Relaxed structures: In0.25Ga0.75As0.25Sb0.75/In0.4375Al0.5Ga0.0625As0.875Sb0.125 on InP(001)

Each layer is strained to the substrate's lattice, and an alloy is one quasirandom cell.

A superlattice of the two layers (Al10As29Ga19In19Sb19), relaxed in r2SCAN:
96
Lattice="8.3226 0 0 0 8.3226 0 0 0 36.6811" pbc="T T T"
In 4.197 8.292 0.83
Ga 4.073 4.206 0.869
Ga 0.091 4.218 0.978
In 8.25 8.266 0.97
Sb 6.196 4.177 2.426
As 2.13 4.271 2.392
Sb 2.121 8.227 2.589
As 6.167 8.311 2.564
Ga 6.142 2.019 3.973
In 2.177 2.227 4.023
Ga 2.193 6.108 4.045
Ga 6.134 6.3 3.97
As 4.198 6.21 5.492
Sb 8.293 6.21 5.469
As 4.269 2.08 5.573
Sb 8.221 2.079 5.568
Ga 4.225 4.169 6.921
Ga 4.202 8.285 6.918
Ga 8.265 4.179 7.08
Ga 8.299 8.274 7.067
Sb 2.117 4.219 8.498
Sb 2.122 8.238 8.515
Sb 6.205 4.168 8.621
Sb 6.217 8.312 8.651
In 2.087 2.065 10.217
Ga 6.232 2.12 10.216
Ga 2.099 6.231 10.173
Ga 6.231 6.204 10.203
Sb 4.17 6.186 11.765
Sb 8.319 6.187 11.758
Sb 4.25 2.157 11.89
Sb 8.231 2.151 11.896
Ga 0.06 4.216 13.493
Ga 4.108 4.215 13.463
In 4.314 8.291 13.531
In 8.136 8.284 13.57
As 2.108 4.258 14.894
Sb 6.219 4.186 15.033
Sb 2.085 8.232 15.093
As 6.198 0 15.34
In 2.152 2.223 16.546
Ga 2.158 6.104 16.542
Ga 6.159 2.09 16.674
Ga 6.152 6.249 16.661
As 4.115 6.14 18.042
Sb 0.037 6.149 18.09
As 4.199 2.166 18.16
Sb 8.283 2.163 18.213
Al 4.076 4.191 19.538
In 4.133 8.278 19.625
Ga 0.101 4.202 19.799
In 0.046 8.276 19.851
Sb 6.178 4.205 21.103
As 2.171 4.267 21.141
As 6.188 8.3 21.266
As 2.161 8.228 21.363
In 2.155 2.143 22.735
Al 2.136 6.196 22.732
In 6.174 2.057 22.817
In 6.189 6.28 22.893
As 0.023 2.188 24.246
As 0.144 6.141 24.192
As 4.011 6.24 24.357
As 4.141 2.076 24.46
In 0.055 -0.001 25.67
Al 0.044 4.17 25.665
Al 4.129 4.188 25.743
Al 4.113 8.292 25.765
As 6.272 4.252 27
As 2.059 4.144 27.126
As 6.177 8.241 27.124
As 2.151 0.024 27.238
Al 2.007 6.227 28.484
Al 6.335 6.204 28.488
Al 2.085 2.104 28.569
In 6.225 2.131 28.591
As 0.022 6.187 29.92
As 0.121 2.138 30.026
Sb 4.16 6.17 29.973
As 4.022 2.144 30.068
Ga 0.129 4.19 31.378
Al 3.991 4.085 31.528
In 0.02 8.293 31.539
In 4.138 0.048 31.655
Sb 6.272 4.123 32.809
As 2.022 4.256 32.988
As 6.278 0.044 33.15
As 2.039 8.22 33.213
In 2.024 2.132 34.579
Al 2.05 6.184 34.577
In 6.257 6.204 34.593
In 6.302 2.139 34.704
As 4.057 6.13 36.015
As 4.126 2.2 36.14
As 0.089 6.134 36.098
As 0.042 2.183 36.286
